Relaxed surfaces of CoTe2 (Pbcn)

Miller indices refer to the conventional cell with roughly a = 5.3 Å, b = 7.2 Å, c = 6.8 Å. A slab's termination, or an adsorbate's site, needn't be the most stable one. Unless it was free, the lattice is the bulk crystal's, which may come from another functional.

A (111) slab (12 Co and 24 Te atoms, net moment 4.6 μB), relaxed in RPBE:
36
Lattice="8.6233 0 0 3.3942 8.5772 0 0 0 24.8027" pbc="T T F"
Te 11.228 7.176 7.091
Te 8.275 6.879 7.522
Te 5.496 4.373 8.035
Te 1.932 4.028 8.235
Co 6.374 0.156 8.557
Co 8.016 4.492 8.554
Te 8.174 1.945 8.93
Co 3.658 5.916 9.164
Co 2.054 1.687 9.334
Te 4.63 1.796 9.407
Te 5.635 7.704 9.51
Te 10.549 7.317 10.433
Te 8.255 5.323 10.851
Te 4.527 5.002 11.37
Te 2.104 2.336 11.739
Co 4.691 2.471 11.946
Co 6.383 6.74 11.907
Te 7.284 2.109 12.054
Te 8.128 8.538 12.749
Co 9.029 3.907 12.896
Co 10.721 8.176 12.857
Te 4.684 8.31 13.064
Te 2.261 5.645 13.432
Te 7.157 5.323 13.952
Te 4.863 3.329 14.37
Te 9.776 2.943 15.293
Te 7.387 0.274 15.396
Co 1.34 0.382 15.469
Co 3.13 4.73 15.639
Te 3.843 0.124 15.873
Co 5.644 1.913 16.246
Co 7.396 6.154 16.249
Te 4.857 6.618 16.568
Te 9.916 6.273 16.768
Te 7.137 3.767 17.28
Te 4.184 3.47 17.712

A (111) slab with H added as an adsorbate (12 Co, 1 H and 24 Te atoms, net moment 3.8 μB), relaxed in RPBE with the first 18 atoms held:
37
Lattice="8.6233 0 0 3.3942 8.5772 0 0 0 24.8027" pbc="T T F"
Te 11.228 7.176 5.841
Te 8.275 6.879 6.272
Te 5.496 4.373 6.785
Te 1.932 4.028 6.985
Co 6.374 0.156 7.307
Co 8.016 4.492 7.304
Te 8.174 1.945 7.68
Co 3.658 5.916 7.914
Co 2.054 1.687 8.084
Te 4.63 1.796 8.157
Te 5.635 7.704 8.26
Te 10.549 7.317 9.183
Te 8.255 5.323 9.601
Te 4.527 5.002 10.12
Te 2.104 2.336 10.489
Co 4.691 2.471 10.696
Co 6.383 6.74 10.657
Te 7.284 2.109 10.804
Te 8.13 8.536 11.498
Co 9.032 3.907 11.64
Co 10.72 8.174 11.608
Te 4.689 8.319 11.826
Te 2.27 5.643 12.182
Te 7.154 5.323 12.697
Te 4.867 3.329 13.119
Te 9.776 2.955 14.027
Te 7.422 0.265 14.136
Co 1.373 0.394 14.291
Co 3.133 4.72 14.39
Te 3.874 0.109 14.565
Co 5.671 1.911 14.991
Co 7.415 6.158 14.981
Te 4.891 6.57 15.369
Te 9.935 6.284 15.517
H 1.319 0.761 15.736
Te 7.227 3.737 15.971
Te 4.202 3.453 16.451
